Relaxed structures: R-3m PdCoO2(0001) on Pnma LaRhO3(110)

8 cells of PdCoO2(0001) on 1 of LaRhO3(110), with [1-210] along [001]; the film is strained by −0.2% and −2.1% in the plane and +0.7% along its normal. The learned potential PET-MAD placed the film on the substrate, for up to three pairs of terminations. DFT then relaxed up to 6 Å on each side of the interface, with the rest of the substrate held and the rest of the film rigid, and the same atoms of each slab alone.

The interface (16 Co, 20 La, 92 O, 16 Pd and 20 Rh atoms), relaxed in r2SCAN+rVV10:
164
Lattice="5.5137 0 0 0 9.7387 0 0 0 48" pbc="T T F"
O 1.539 5.68 7.305
Rh 0.21 6.913 7.302
O 0.368 8.795 7.471
La 5.509 3.323 7.691
O 4.051 1.091 7.911
O 1.341 1.518 7.898
O 3.324 3.775 7.951
La 2.811 8.91 8.089
O 4.046 6.736 8.191
Rh 0.072 0.422 8.928
Rh 2.7 5.397 8.903
O 1.062 4.32 9.584
La 2.741 2.343 9.78
O 2.105 7.171 9.883
O 1.748 0.129 10.112
O 5.099 2.085 10.097
O 4.41 8.938 10.14
La 5.365 6.788 10.371
O 3.853 4.762 10.547
Rh 0.015 3.713 11.253
Rh 2.739 8.556 11.254
O 1.68 2.713 11.942
La 0.083 0.633 12.124
O 0.537 5.375 12.299
O 3.834 7.25 12.406
O 1.078 8.216 12.404
O 3.294 0.352 12.511
La 2.84 5.094 12.686
O 4.436 3.012 12.865
Rh 2.757 2.023 13.563
Rh 0 6.893 13.563
O 1.078 1.034 14.261
La 2.674 8.691 14.439
O 2.22 3.695 14.614
O 4.436 5.569 14.721
O 1.679 6.535 14.719
O 4.977 8.41 14.826
La 5.431 3.414 15.001
O 3.834 1.332 15.18
Rh 0 0.343 15.877
Rh 2.757 5.212 15.877
O 1.679 9.093 16.575
La 0.083 7.011 16.754
O 0.537 2.014 16.929
O 3.834 3.889 17.036
O 1.078 4.855 17.034
O 3.294 6.73 17.141
La 2.84 1.734 17.316
O 4.436 9.39 17.494
Rh 0 3.532 18.192
Rh 2.757 8.401 18.192
O 1.078 7.412 18.89
La 2.674 5.33 19.069
O 2.22 0.334 19.244
O 1.679 3.175 19.349
O 4.436 2.209 19.35
O 4.977 5.05 19.456
La 5.431 0.053 19.631
O 3.834 7.71 19.809
Rh 2.757 1.852 20.507
Rh 0 6.721 20.507
O 1.679 5.732 21.205
La 0.083 3.65 21.384
O 0.537 8.392 21.559
O 3.834 0.529 21.665
O 1.078 1.495 21.664
O 3.294 3.369 21.77
La 2.84 8.112 21.946
O 4.436 6.03 22.124
Rh 0 0.172 22.822
Rh 2.757 5.041 22.822
O 1.078 4.052 23.52
La 2.674 1.97 23.698
O 2.22 6.712 23.874
O 4.436 8.587 23.98
O 1.679 9.553 23.979
O 4.966 1.629 24.127
La 5.423 6.469 24.271
O 3.847 4.392 24.391
Rh 5.467 3.352 25.076
Rh 2.765 8.248 25.135
O 1.508 2.256 25.801
La 0.09 0.259 26.152
O 0.378 5.023 26.248
La 2.707 4.937 26.336
O 1.118 7.873 26.291
O 3.278 0.023 26.365
O 3.86 7.011 26.395
O 4.24 2.775 26.541
Rh 2.698 1.711 27.4
Rh 0.04 6.664 27.621
O 2.171 3.434 28.091
La 2.799 8.48 28.318
O 1.28 0.892 28.545
La 5.422 3.108 28.509
O 4.047 1.075 28.743
O 5.265 8.307 28.685
O 1.641 6.29 28.785
O 4.542 5.588 28.916
Rh 2.821 4.648 29.445
Pd 1.349 1.059 30.697
Pd 5.492 8.468 30.74
Pd 4.051 1.065 30.778
Pd 4.329 6.106 30.89
Pd 1.429 6.261 30.857
Pd 2.792 8.478 30.906
Pd 1.294 3.633 31.124
Pd 4.221 3.559 31.157
O 1.379 1.164 32.822
O 4.129 1.157 32.849
O 0.009 8.489 32.842
O 5.51 3.604 32.947
O 1.392 6.066 32.891
O 4.138 6.071 32.913
O 2.752 3.626 32.95
O 2.763 8.482 32.982
Co 0.003 0.353 33.835
Co 2.757 0.357 33.869
Co 1.38 2.774 33.901
Co 4.13 2.775 33.91
Co 0.004 5.23 33.892
Co 2.76 5.235 33.896
Co 1.379 7.671 33.886
Co 4.147 7.674 33.891
O 1.371 9.288 34.848
O 0.001 1.941 34.852
O 2.755 1.957 34.857
O 1.38 4.4 34.864
O 4.141 4.404 34.866
O 0.008 6.842 34.857
O 2.762 6.856 34.865
O 4.148 9.293 34.851
Pd 0.004 1.973 36.857
Pd 2.761 1.973 36.857
Pd 1.383 4.407 36.857
Pd 4.14 4.407 36.857
Pd 0.004 6.842 36.857
Pd 2.761 6.842 36.857
Pd 1.383 9.277 36.857
Pd 4.14 9.277 36.857
O 0.007 1.973 38.82
O 2.764 1.973 38.82
O 1.386 4.408 38.82
O 4.143 4.408 38.82
O 0.007 6.842 38.82
O 2.764 6.842 38.82
O 1.386 9.277 38.82
O 4.143 9.277 38.82
Co 1.385 1.151 39.82
Co 4.141 1.151 39.82
Co 0.006 3.586 39.82
Co 2.763 3.586 39.82
Co 1.385 6.02 39.82
Co 4.141 6.02 39.82
Co 0.006 8.455 39.82
Co 2.763 8.455 39.82
O 0.006 0.333 40.7
O 2.763 0.333 40.7
O 1.384 2.768 40.7
O 4.141 2.768 40.7
O 0.006 5.203 40.7
O 2.763 5.203 40.7
O 1.384 7.637 40.7
O 4.141 7.637 40.7

The strained slab of R-3m PdCoO2(0001) alone (16 Co, 32 O and 16 Pd atoms), relaxed in r2SCAN+rVV10:
64
Lattice="5.5137 0 0 0 9.7387 0 0 0 23.04" pbc="T T F"
Pd 1.516 1.15 6.588
Pd 4.273 1.15 6.588
Pd 0.138 3.585 6.588
Pd 2.895 3.585 6.588
Pd 1.516 6.02 6.588
Pd 4.273 6.02 6.588
Pd 0.138 8.454 6.588
Pd 2.895 8.454 6.588
O 1.513 1.155 8.644
O 4.27 1.155 8.644
O 0.135 3.589 8.644
O 2.892 3.589 8.644
O 1.513 6.024 8.644
O 4.27 6.024 8.644
O 0.135 8.459 8.644
O 2.892 8.459 8.644
Co 0.135 0.334 9.615
Co 2.892 0.334 9.615
Co 1.513 2.769 9.615
Co 4.27 2.769 9.615
Co 0.135 5.203 9.615
Co 2.892 5.203 9.615
Co 1.513 7.638 9.615
Co 4.27 7.638 9.615
O 0.135 1.948 10.592
O 2.892 1.948 10.592
O 1.513 4.383 10.592
O 4.27 4.383 10.592
O 0.135 6.817 10.592
O 2.892 6.817 10.592
O 1.513 9.252 10.592
O 4.27 9.252 10.592
Pd 0.135 1.947 12.594
Pd 2.892 1.947 12.594
Pd 1.514 4.382 12.594
Pd 4.27 4.382 12.594
Pd 0.135 6.816 12.594
Pd 2.892 6.816 12.594
Pd 1.514 9.251 12.594
Pd 4.27 9.251 12.594
O 0.138 1.947 14.557
O 2.895 1.947 14.557
O 1.517 4.382 14.557
O 4.273 4.382 14.557
O 0.138 6.816 14.557
O 2.895 6.816 14.557
O 1.517 9.251 14.557
O 4.273 9.251 14.557
Co 1.516 1.125 15.557
Co 4.272 1.125 15.557
Co 0.137 3.56 15.557
Co 2.894 3.56 15.557
Co 1.516 5.995 15.557
Co 4.272 5.995 15.557
Co 0.137 8.429 15.557
Co 2.894 8.429 15.557
O 0.137 0.307 16.437
O 2.893 0.307 16.437
O 1.515 2.742 16.437
O 4.272 2.742 16.437
O 0.137 5.177 16.437
O 2.893 5.177 16.437
O 1.515 7.612 16.437
O 4.272 7.612 16.437

The interface (16 Co, 20 La, 92 O, 16 Pd and 20 Rh atoms), relaxed in r2SCAN+rVV10:
164
Lattice="5.5137 0 0 0 9.7387 0 0 0 48" pbc="T T F"
O 1.539 5.68 7.154
Rh 0.21 6.913 7.151
O 0.368 8.795 7.319
La 5.509 3.323 7.54
O 1.341 1.518 7.747
O 4.051 1.091 7.76
O 3.324 3.775 7.8
La 2.811 8.91 7.938
O 4.046 6.736 8.04
Rh 0.072 0.422 8.777
Rh 2.7 5.397 8.752
O 1.062 4.32 9.433
La 2.741 2.343 9.629
O 2.105 7.171 9.732
O 5.099 2.085 9.946
O 1.748 0.129 9.961
O 4.41 8.938 9.989
La 5.365 6.788 10.22
O 3.853 4.762 10.396
Rh 0.015 3.713 11.101
Rh 2.739 8.556 11.103
O 1.68 2.713 11.791
La 0.083 0.633 11.973
O 0.537 5.375 12.148
O 3.834 7.25 12.255
O 1.078 8.216 12.253
O 3.294 0.352 12.36
La 2.84 5.094 12.535
O 4.436 3.012 12.714
Rh 2.757 2.023 13.411
Rh 0 6.893 13.411
O 1.078 1.034 14.109
La 2.674 8.691 14.288
O 2.22 3.695 14.463
O 4.436 5.569 14.57
O 1.679 6.535 14.568
O 4.977 8.41 14.675
La 5.431 3.414 14.85
O 3.834 1.332 15.028
Rh 0 0.343 15.726
Rh 2.757 5.212 15.726
O 1.679 9.093 16.424
La 0.083 7.011 16.603
O 0.537 2.014 16.778
O 3.834 3.889 16.885
O 1.078 4.855 16.883
O 3.294 6.73 16.99
La 2.84 1.734 17.165
O 4.436 9.39 17.343
Rh 0 3.532 18.041
Rh 2.757 8.401 18.041
O 1.078 7.412 18.739
La 2.674 5.33 18.918
O 2.22 0.334 19.093
O 4.436 2.209 19.199
O 1.679 3.175 19.198
O 4.977 5.05 19.305
La 5.431 0.053 19.48
O 3.834 7.71 19.658
Rh 2.757 1.852 20.356
Rh 0 6.721 20.356
O 1.679 5.732 21.054
La 0.083 3.65 21.233
O 0.537 8.392 21.408
O 3.834 0.529 21.514
O 1.078 1.495 21.513
O 3.294 3.369 21.619
La 2.84 8.112 21.794
O 4.436 6.03 21.973
Rh 0 0.172 22.671
Rh 2.757 5.041 22.671
O 1.078 4.052 23.369
La 2.674 1.97 23.547
O 2.22 6.712 23.723
O 4.436 8.587 23.829
O 1.679 9.553 23.828
O 4.998 1.608 24.029
La 5.436 6.462 24.079
O 3.833 4.285 24.227
Rh 0.006 3.346 24.964
Rh 2.734 8.235 25.002
O 1.658 2.475 25.64
O 0.454 5.03 25.971
O 3.931 6.894 26.003
O 1.04 7.793 25.994
La 5.474 0.171 26.205
La 2.803 4.843 26.31
O 3.111 9.687 26.329
O 4.478 2.704 26.541
Rh 2.761 1.764 27.192
Rh 5.513 6.58 27.316
O 1.238 0.913 28.064
O 2.26 3.449 28.236
O 1.738 6.259 28.203
O 5.04 8.162 28.179
O 4.375 5.235 28.294
O 4.001 1.013 28.462
La 5.425 2.904 28.817
La 2.716 8.748 28.779
Rh 2.713 5.031 29.416
O 2.658 1.695 30.941
O 5.424 1.719 30.918
O 4 4.143 30.868
O 1.305 4.205 30.856
O 2.711 6.534 30.878
O 5.433 6.593 30.913
O 1.317 9.003 30.89
O 4.028 9 30.905
Co 2.67 0.091 31.902
Co 5.429 0.088 31.852
Co 1.297 2.52 31.888
Co 4.026 2.51 31.892
Co 5.423 5.004 31.861
Co 1.284 7.392 31.864
Co 4.076 7.391 31.875
Co 2.667 4.961 31.986
O 5.418 3.37 32.844
O 5.441 8.223 32.846
O 1.277 0.921 32.858
O 4.062 0.911 32.861
O 2.66 3.337 32.884
O 1.274 5.787 32.873
O 4.062 5.78 32.88
O 2.676 8.199 32.86
Pd 1.286 0.916 34.842
Pd 4.054 0.911 34.843
Pd 5.424 3.352 34.834
Pd 2.674 8.209 34.84
Pd 5.434 8.219 34.838
Pd 2.667 3.338 34.857
Pd 1.284 5.781 34.853
Pd 4.055 5.779 34.856
O 1.292 0.908 36.848
O 4.049 0.908 36.848
O 2.671 3.343 36.848
O 5.427 3.343 36.848
O 1.292 5.778 36.848
O 4.049 5.778 36.848
O 2.671 8.212 36.848
O 5.427 8.212 36.848
Co 2.67 1.729 37.818
Co 5.426 1.729 37.818
Co 1.291 4.164 37.818
Co 4.048 4.164 37.818
Co 2.67 6.598 37.818
Co 5.426 6.598 37.818
Co 1.291 9.033 37.818
Co 4.048 9.033 37.818
O 2.67 0.115 38.77
O 5.426 0.115 38.77
O 1.291 2.549 38.77
O 4.048 2.549 38.77
O 2.67 4.984 38.77
O 5.426 4.984 38.77
O 1.291 7.418 38.77
O 4.048 7.418 38.77
Pd 2.681 0.126 40.845
Pd 5.438 0.126 40.845
Pd 1.303 2.56 40.845
Pd 4.059 2.56 40.845
Pd 2.681 4.995 40.845
Pd 5.438 4.995 40.845
Pd 1.303 7.43 40.845
Pd 4.059 7.43 40.845

The strained slab of R-3m PdCoO2(0001) alone (16 Co, 32 O and 16 Pd atoms), relaxed in r2SCAN+rVV10:
64
Lattice="5.5137 0 0 0 9.7387 0 0 0 23.04" pbc="T T F"
O 2.671 1.708 6.568
O 5.428 1.708 6.567
O 1.292 4.142 6.567
O 4.049 4.142 6.567
O 2.671 6.577 6.567
O 5.427 6.577 6.567
O 1.292 9.012 6.568
O 4.05 9.012 6.567
Co 2.671 0.091 7.461
Co 5.428 0.091 7.461
Co 1.292 2.525 7.461
Co 4.049 2.526 7.461
Co 2.671 4.96 7.461
Co 5.428 4.96 7.461
Co 1.292 7.395 7.461
Co 4.049 7.395 7.461
O 1.293 0.912 8.462
O 4.049 0.912 8.462
O 2.671 3.347 8.462
O 5.428 3.347 8.462
O 1.293 5.781 8.462
O 4.049 5.782 8.462
O 2.671 8.216 8.462
O 5.428 8.216 8.462
Pd 1.292 0.907 10.439
Pd 4.049 0.907 10.439
Pd 2.67 3.341 10.439
Pd 5.427 3.341 10.439
Pd 1.292 5.776 10.439
Pd 4.049 5.776 10.439
Pd 2.67 8.211 10.439
Pd 5.427 8.211 10.439
O 1.292 0.902 12.441
O 4.049 0.902 12.441
O 2.67 3.337 12.441
O 5.427 3.337 12.441
O 1.292 5.771 12.441
O 4.049 5.771 12.441
O 2.67 8.206 12.441
O 5.427 8.206 12.441
Co 2.669 1.723 13.411
Co 5.426 1.723 13.411
Co 1.291 4.157 13.411
Co 4.048 4.157 13.411
Co 2.669 6.592 13.411
Co 5.426 6.592 13.411
Co 1.291 9.027 13.411
Co 4.048 9.027 13.411
O 2.669 0.108 14.363
O 5.426 0.108 14.363
O 1.291 2.543 14.363
O 4.048 2.543 14.363
O 2.669 4.977 14.363
O 5.426 4.977 14.363
O 1.291 7.412 14.363
O 4.048 7.412 14.363
Pd 2.681 0.119 16.438
Pd 5.438 0.119 16.438
Pd 1.302 2.554 16.438
Pd 4.059 2.554 16.438
Pd 2.681 4.989 16.438
Pd 5.438 4.989 16.438
Pd 1.302 7.423 16.438
Pd 4.059 7.423 16.438
